Relaxed structures: P63/mmc Ti2GaN(0001) on R-3 CaPdF6(01-12)

4 cells of Ti2GaN(0001) on 1 of CaPdF6(01-12), with [1-100] along [2-1-10]; the film is strained by −2.4% and −4.7% in the plane and +2.0% along its normal. The learned potential PET-MAD placed the film on the substrate, for up to three pairs of terminations. DFT then relaxed up to 6 Å on each side of the interface, with the rest of the substrate held and the rest of the film rigid, and the same atoms of each slab alone.

The interface (5 Ca, 30 F, 8 Ga, 8 N, 5 Pd and 16 Ti atoms), relaxed in r2SCAN+rVV10:
72
Lattice="5.058 0 0 0 5.7043 0 0 0 44.8" pbc="T T F"
F 3.435 5.679 6.936
F 1.858 3.657 7.928
F 1.038 0.579 7.954
Pd 2.579 5.327 8.57
Ca 0.094 2.443 8.697
F 3.281 1.287 9.213
F 4.114 4.363 9.181
F 1.732 4.961 10.284
F 0.887 2.137 10.727
F 3.529 2.762 11.722
F 4.367 0.155 11.771
Pd 0 1.829 12.394
Ca 2.529 4.681 12.394
F 0.689 3.507 13.006
F 1.544 0.909 13.054
F 4.203 1.52 14.079
F 3.384 4.38 14.472
F 1.84 2.394 15.545
F 0.985 4.991 15.497
Ca 0 1.219 16.157
Pd 2.529 4.071 16.157
F 3.218 0.045 16.769
F 4.073 3.152 16.817
F 1.674 3.762 17.841
F 0.855 0.919 18.235
F 3.514 1.529 19.26
F 4.369 4.636 19.308
Ca 2.69 3.326 19.679
Pd 0.262 0.483 20
F 0.895 2.361 20.666
F 4.511 5.568 21.791
F 3.415 2.581 21.939
Pd 2.773 0.755 22.34
Ca 0.276 3.451 22.527
F 2.08 4.662 22.641
F 1.18 1.556 23.155
F 0.068 3.49 25.151
F 0.032 0.594 25.254
F 2.648 2.072 25.253
F 2.612 4.903 25.251
Ti 1.746 0.627 26.543
Ti 1.761 3.475 26.547
Ti 4.285 2.046 26.552
Ti 4.277 4.904 26.558
N 0.072 0.624 27.782
N 2.601 2.05 27.779
N 0.074 3.476 27.755
N 2.598 4.903 27.78
Ti 3.45 0.625 28.968
Ti 0.924 2.053 28.964
Ti 3.459 3.476 28.964
Ti 0.925 4.899 28.963
Ga 1.772 0.625 31.148
Ga 4.301 2.051 31.148
Ga 1.772 3.477 31.148
Ga 4.301 4.903 31.148
Ti 3.459 0.622 33.313
Ti 0.93 2.049 33.313
Ti 3.459 3.474 33.313
Ti 0.93 4.901 33.313
N 0.079 0.622 34.506
N 2.608 2.048 34.506
N 0.079 3.474 34.506
N 2.608 4.9 34.506
Ti 1.757 0.621 35.69
Ti 4.286 2.047 35.69
Ti 1.757 3.473 35.69
Ti 4.286 4.899 35.69
Ga 3.438 0.618 37.884
Ga 0.909 2.044 37.884
Ga 3.438 3.471 37.884
Ga 0.909 4.897 37.884

The strained slab of P63/mmc Ti2GaN(0001) alone (8 Ga, 8 N and 16 Ti atoms), relaxed in r2SCAN+rVV10:
32
Lattice="5.058 0 0 0 5.7043 0 0 0 25.6" pbc="T T F"
Ti 1.728 0.626 7.157
Ti 4.257 2.052 7.157
Ti 1.728 3.478 7.157
Ti 4.257 4.904 7.157
N 0.046 0.626 8.327
N 2.575 2.052 8.327
N 0.046 3.478 8.327
N 2.575 4.904 8.327
Ti 3.423 0.626 9.512
Ti 0.893 2.052 9.512
Ti 3.423 3.478 9.512
Ti 0.894 4.904 9.512
Ga 1.742 0.626 11.711
Ga 4.271 2.053 11.711
Ga 1.742 3.479 11.711
Ga 4.271 4.905 11.711
Ti 3.429 0.624 13.876
Ti 0.9 2.05 13.876
Ti 3.429 3.476 13.876
Ti 0.9 4.902 13.876
N 0.05 0.624 15.069
N 2.579 2.05 15.069
N 0.05 3.476 15.069
N 2.579 4.902 15.069
Ti 1.727 0.623 16.253
Ti 4.256 2.049 16.253
Ti 1.727 3.475 16.253
Ti 4.256 4.901 16.253
Ga 3.409 0.62 18.448
Ga 0.88 2.046 18.448
Ga 3.409 3.472 18.448
Ga 0.88 4.898 18.448
